Relaxed point defects in CdSc2Se4 (Fd-3m)

Each is one defect in a periodic cell, named by the atoms that it adds and removes. Nearby atoms may have rearranged, and its site needn't be the most stable one. Unless it was free, the lattice is the bulk crystal's, which may come from another functional.

One Se vacancy (Cd10Sc20Se39), relaxed in r2SCAN+rVV10:
69
Lattice="-11.229 0 0 5.6145 11.229 5.6145 -5.6145 5.6145 -11.229" pbc="T T T"
Se -8.581 5.707 -11.138
Cd -14.609 7.834 -9.013
Sc -8.326 5.58 -8.452
Se -11.105 5.714 -8.532
Se -8.48 8.306 -8.528
Sc -11.085 8.368 -8.473
Se -5.652 5.566 -8.383
Se -11.417 11.038 -8.361
Cd -12.603 4.183 -7.024
Cd -7.03 9.864 -6.978
Se -8.327 5.488 -5.752
Se -11.414 8.489 -5.805
Se -2.753 11.04 -5.806
Se -5.732 2.889 -5.745
Sc -5.635 5.578 -5.716
Se -5.745 14.123 -5.741
Sc -11.264 11.208 -5.641
Sc -8.445 14.135 -5.609
Se -2.919 5.714 -5.539
Se -5.505 8.295 -5.543
Sc -2.845 8.374 -5.49
Se -8.576 11.367 -5.533
Se -11.151 13.896 -5.535
Cd -9.873 6.99 -4.269
Cd -4.221 12.6 -4.248
Se -5.522 5.702 -2.971
Se 0.074 11.35 -2.952
Se -8.522 2.701 -2.922
Se -2.931 8.299 -2.881
Se -8.533 13.92 -2.914
Sc -2.832 5.57 -2.813
Sc -5.656 8.393 -2.821
Sc -8.453 11.228 -2.838
Sc -0.003 14.112 -2.83
Sc -11.214 2.791 -2.719
Se -2.698 2.886 -2.705
Se -11.358 5.493 -2.718
Se -8.353 8.509 -2.748
Se -5.742 11.098 -2.723
Se -2.709 14.119 -2.728
Cd -6.991 4.2 -1.418
Cd -1.39 9.859 -1.382
Se -2.726 5.486 -0.115
Se -5.754 8.505 -0.13
Se -8.334 11.099 -0.134
Sc -2.708 2.777 -0.016
Se -0.034 2.857 -0.033
Sc -0.029 5.523 -0.027
Sc -8.463 8.41 -0.048
Sc -5.62 11.221 -0.013
Sc -2.825 14.009 -0.011
Se -5.489 2.69 0.104
Se -8.542 5.688 0.1
Se 0.077 8.265 0.087
Se -2.93 11.317 0.142
Se -5.518 13.913 0.141
Cd -4.255 6.989 1.401
Cd 1.391 12.612 1.391
Se 0.104 5.697 2.686
Se 2.677 8.353 2.677
Se -5.523 11.323 2.683
Sc 2.767 5.747 2.76
Sc -0.056 8.42 2.784
Se -2.745 8.52 2.915
Se -0.128 11.107 2.904
Sc -2.828 11.236 2.902
Cd 4.214 9.858 4.238
Se -2.758 11.198 5.588
Sc -0.086 11.212 5.607
